Relaxed structures from a DFT study of Si on As's site in GaAs (F-43m)

They can include metastable forms, forms that only their symmetry keeps from distorting, and reference structures, such as a clean host or a free molecule. Many lattices were held, and may come from another functional. Learned potentials proposed many of the starting structures, and made any amorphous part.

A supercell with the defect (31 As, 32 Ga and 1 Si atoms, charge -1), relaxed in r2SCAN:
64
Lattice="0 0 -11.3358 11.3362 0 0 0 -11.3362 0" pbc="T T T"
As 1.404 -9.918 -9.919
As 7.087 -9.919 -9.918
As 4.25 -7.083 -9.92
As 9.919 -7.087 -9.918
As 7.082 -4.25 -9.92
As 1.428 -4.243 -9.926
As 4.243 -1.428 -9.926
As 9.918 -1.404 -9.919
Ga 2.835 -11.332 -8.513
Ga 0.002 -8.503 -8.499
Ga 5.665 -8.501 -8.504
Ga 2.823 -5.661 -8.509
Ga 8.501 -5.665 -8.505
Ga 5.661 -2.823 -8.509
Ga 11.333 -2.835 -8.513
Ga 8.504 -0.002 -8.499
As 4.252 -9.919 -7.083
As 9.927 -9.927 -7.077
As 1.418 -7.085 -7.086
As 7.088 -7.088 -7.082
As 9.919 -4.252 -7.083
As 4.25 -4.25 -7.087
As 1.418 -1.418 -7.086
As 7.084 -1.418 -7.086
Ga 2.826 -8.502 -5.667
Ga 8.507 -8.507 -5.663
Ga 0.002 -5.671 -5.667
Ga 5.665 -5.665 -5.669
Ga 2.834 -2.833 -5.66
Ga 8.502 -2.826 -5.668
Ga 5.671 -0.002 -5.667
Ga 0.006 -0.006 -5.648
As 4.252 -7.087 -4.251
As 1.403 -4.251 -4.253
As 7.087 -4.252 -4.25
As 4.252 -1.404 -4.252
As 1.442 -9.928 -4.242
As 7.093 -9.927 -4.243
As 9.927 -7.094 -4.243
As 9.927 -1.442 -4.243
Ga 0.006 -8.522 -2.828
Ga 5.671 -8.503 -2.832
Ga 2.834 -5.656 -2.838
Ga 8.503 -5.671 -2.832
Ga 0.049 -2.798 -2.785
Ga 5.657 -2.835 -2.837
Ga 2.799 -0.05 -2.784
Ga 8.522 -0.006 -2.828
As 4.251 -9.918 -1.43
As 9.928 -9.928 -1.392
As 1.418 -7.084 -1.416
As 7.084 -7.084 -1.416
As 9.918 -4.252 -1.431
As 4.242 -4.243 -1.406
Si 1.407 -1.408 -1.427
As 7.084 -1.418 -1.416
Ga 2.778 -2.777 -0.056
Ga 5.657 -11.332 0.001
Ga 2.834 -8.511 -0.001
Ga 8.503 -8.503 -0.008
Ga 5.661 -5.661 -0.011
Ga 11.333 -5.656 0
Ga 8.51 -2.834 -0.001
Ga 0.05 -0.051 -0.035

A supercell with the defect (31 As, 32 Ga and 1 Si atoms, charge -1), relaxed in PBEsol:
64
Lattice="0 0 -11.3358 11.3362 0 0 0 -11.3362 0" pbc="T T T"
As 1.402 -9.919 -9.921
As 7.086 -9.92 -9.918
As 4.25 -7.083 -9.92
As 9.92 -7.087 -9.918
As 1.43 -4.242 -9.927
As 7.083 -4.25 -9.92
As 4.243 -1.43 -9.927
As 9.918 -1.403 -9.921
Ga 2.835 -11.333 -8.513
Ga 0.002 -8.504 -8.498
Ga 5.666 -8.502 -8.504
Ga 2.824 -5.662 -8.508
Ga 8.502 -5.666 -8.504
Ga 5.662 -2.824 -8.508
Ga 11.333 -2.834 -8.513
Ga 8.504 -0.002 -8.499
As 4.252 -9.92 -7.083
As 9.927 -9.927 -7.076
As 1.418 -7.085 -7.086
As 7.087 -7.087 -7.083
As 9.92 -4.252 -7.084
As 4.25 -4.25 -7.087
As 1.417 -1.417 -7.087
As 7.084 -1.418 -7.086
Ga 2.827 -8.502 -5.667
Ga 8.506 -8.506 -5.664
Ga 0.002 -5.671 -5.667
Ga 5.666 -5.666 -5.668
Ga 2.834 -2.833 -5.66
Ga 8.502 -2.827 -5.668
Ga 5.672 -0.002 -5.666
Ga 0.006 -0.006 -5.647
As 4.252 -7.087 -4.25
As 7.087 -4.252 -4.25
As 1.402 -4.249 -4.253
As 4.25 -1.402 -4.252
As 1.443 -9.928 -4.242
As 7.095 -9.926 -4.243
As 9.927 -7.095 -4.244
As 9.928 -1.443 -4.242
Ga 0.006 -8.523 -2.828
Ga 5.671 -8.504 -2.831
Ga 2.834 -5.656 -2.837
Ga 8.504 -5.672 -2.832
Ga 0.05 -2.799 -2.785
Ga 5.656 -2.834 -2.837
Ga 2.798 -0.05 -2.784
Ga 8.523 -0.006 -2.828
As 4.249 -9.919 -1.432
As 9.928 -9.928 -1.391
As 1.417 -7.083 -1.417
As 7.084 -7.084 -1.415
As 4.242 -4.242 -1.405
As 9.919 -4.25 -1.432
Si 1.407 -1.408 -1.427
As 7.083 -1.417 -1.417
Ga 2.779 -2.778 -0.055
Ga 5.657 -11.333 0.001
Ga 2.833 -8.51 -0.001
Ga 8.502 -8.502 -0.007
Ga 5.662 -5.662 -0.01
Ga 11.333 -5.656 0.001
Ga 8.51 -2.834 -0.001
Ga 0.05 -0.05 -0.036

A supercell with the defect (31 As, 32 Ga and 1 Si atoms, charge -1), relaxed in RPBE:
64
Lattice="0 0 -11.3358 11.3362 0 0 0 -11.3362 0" pbc="T T T"
As 1.402 -9.919 -9.921
As 7.086 -9.92 -9.918
As 4.25 -7.083 -9.92
As 9.92 -7.086 -9.918
As 7.083 -4.25 -9.92
As 1.43 -4.241 -9.929
As 4.241 -1.43 -9.928
As 9.919 -1.401 -9.921
Ga 2.834 -11.333 -8.513
Ga 0.001 -8.504 -8.498
Ga 5.666 -8.501 -8.504
Ga 2.823 -5.661 -8.509
Ga 8.502 -5.666 -8.504
Ga 5.661 -2.824 -8.508
Ga 11.333 -2.834 -8.514
Ga 8.504 -0.001 -8.499
As 4.252 -9.92 -7.084
As 9.927 -9.928 -7.075
As 1.418 -7.084 -7.086
As 7.087 -7.087 -7.083
As 4.25 -4.25 -7.087
As 9.92 -4.252 -7.084
As 1.417 -1.418 -7.086
As 7.084 -1.418 -7.086
Ga 2.827 -8.502 -5.668
Ga 8.506 -8.506 -5.664
Ga 0.001 -5.671 -5.666
Ga 5.666 -5.666 -5.669
Ga 2.834 -2.833 -5.66
Ga 8.502 -2.828 -5.668
Ga 5.671 -0.001 -5.666
Ga 0.006 -0.006 -5.646
As 4.252 -7.086 -4.25
As 7.086 -4.252 -4.25
As 1.401 -4.249 -4.251
As 4.249 -1.401 -4.251
As 1.444 -9.93 -4.241
As 7.095 -9.927 -4.243
As 9.927 -7.095 -4.243
As 9.929 -1.444 -4.241
Ga 0.006 -8.524 -2.828
Ga 5.671 -8.504 -2.833
Ga 2.834 -5.656 -2.837
Ga 8.504 -5.671 -2.833
Ga 0.053 -2.796 -2.781
Ga 5.656 -2.834 -2.837
Ga 2.796 -0.053 -2.78
Ga 8.524 -0.006 -2.828
As 4.249 -9.919 -1.432
As 9.93 -9.93 -1.39
As 1.417 -7.084 -1.417
As 7.084 -7.084 -1.416
As 4.241 -4.241 -1.404
As 9.919 -4.249 -1.433
Si 1.407 -1.408 -1.427
As 7.083 -1.417 -1.417
Ga 2.775 -2.774 -0.059
Ga 5.656 -11.333 0
Ga 2.833 -8.51 0
Ga 8.503 -8.502 -0.007
Ga 5.661 -5.661 -0.01
Ga 11.333 -5.656 0
Ga 8.51 -2.833 -0.001
Ga 0.054 -0.053 -0.038
